Relaxed structures from a DFT study of gaseous Ir(dmae)2; name: bis(2-dimethylaminoethoxo)iridium

They can include metastable forms and fragments. An ion may have rearranged or come apart. Learned potentials proposed many of the starting structures.

The neutral form of Ir(dmae)2 (8 C, 20 H, 1 Ir, 2 N and 2 O atoms, doublet), relaxed in ωB97X-D3(BJ):
33
pbc="F F F"
Ir -0.014 0.067 0.01
O -1.852 -0.246 -0.612
C -1.971 -0.216 -2.008
C -0.935 0.732 -2.605
N 0.398 0.446 -2.005
C 1.307 1.594 -2.171
C 1.013 -0.746 -2.622
H -1.85 -1.232 -2.439
H -2.979 0.132 -2.306
H -1.194 1.762 -2.322
H -0.882 0.669 -3.708
H 0.853 2.481 -1.711
H 2.246 1.374 -1.648
H 1.499 1.787 -3.243
H 1.953 -0.964 -2.099
H 0.344 -1.607 -2.512
H 1.213 -0.567 -3.695
O 1.838 0.308 0.62
C 2.015 -0.007 1.974
C 0.734 0.272 2.752
N -0.424 -0.318 2.024
C -0.505 -1.774 2.249
C -1.689 0.305 2.455
H 2.832 0.598 2.412
H 2.312 -1.07 2.099
H 0.77 -0.11 3.79
H 0.567 1.358 2.782
H -1.321 -2.177 1.636
H 0.433 -2.25 1.939
H -0.696 -1.992 3.316
H -2.503 -0.099 1.839
H -1.879 0.103 3.525
H -1.631 1.387 2.286

The cation of Ir(dmae)2 (8 C, 20 H, 1 Ir, 2 N and 2 O atoms, charge +1, singlet), relaxed in ωB97X-D3(BJ):
33
pbc="F F F"
Ir -0.166 0.015 0.083
O -0.565 -1.276 -1.183
C -0.92 -0.793 -2.483
C -1.548 0.582 -2.342
N -0.73 1.392 -1.389
C -1.527 2.518 -0.849
C 0.479 1.933 -2.059
H -0.013 -0.785 -3.11
H -1.629 -1.506 -2.932
H -2.55 0.478 -1.901
H -1.643 1.103 -3.308
H -2.412 2.126 -0.332
H -0.909 3.077 -0.134
H -1.842 3.187 -1.666
H 1.092 2.455 -1.314
H 1.068 1.114 -2.491
H 0.186 2.635 -2.857
O 0.772 1.26 1.082
C 1.53 0.742 2.181
C 0.862 -0.525 2.685
N 0.482 -1.37 1.513
C 1.657 -2.114 0.994
C -0.572 -2.34 1.893
H 1.562 1.511 2.968
H 2.564 0.571 1.839
H 1.504 -1.093 3.378
H -0.068 -0.26 3.208
H 1.359 -2.662 0.092
H 2.461 -1.413 0.735
H 2.021 -2.823 1.755
H -0.848 -2.926 1.007
H -0.201 -3.015 2.681
H -1.454 -1.799 2.257

The anion of Ir(dmae)2 (8 C, 20 H, 1 Ir, 2 N and 2 O atoms, charge -1, singlet), relaxed in ωB97X-D3(BJ):
33
pbc="F F F"
Ir -0.022 0.113 0.017
O -1.997 -0.159 -0.626
C -1.965 -0.339 -1.987
C -0.967 0.623 -2.645
N 0.365 0.477 -2.006
C 1.175 1.692 -2.158
C 1.105 -0.663 -2.566
H -1.689 -1.385 -2.285
H -2.961 -0.149 -2.462
H -1.307 1.65 -2.443
H -0.887 0.479 -3.745
H 0.623 2.539 -1.732
H 2.099 1.562 -1.577
H 1.409 1.887 -3.228
H 2.033 -0.786 -1.993
H 0.506 -1.575 -2.453
H 1.335 -0.494 -3.642
O 1.944 0.425 0.667
C 2.058 -0.131 1.917
C 0.812 0.163 2.763
N -0.404 -0.282 2.035
C -0.632 -1.724 2.207
C -1.598 0.446 2.479
H 2.936 0.274 2.481
H 2.208 -1.242 1.892
H 0.852 -0.305 3.771
H 0.733 1.254 2.879
H -1.479 -2.016 1.573
H 0.255 -2.274 1.874
H -0.848 -1.965 3.272
H -2.438 0.152 1.834
H -1.829 0.229 3.545
H -1.426 1.521 2.342
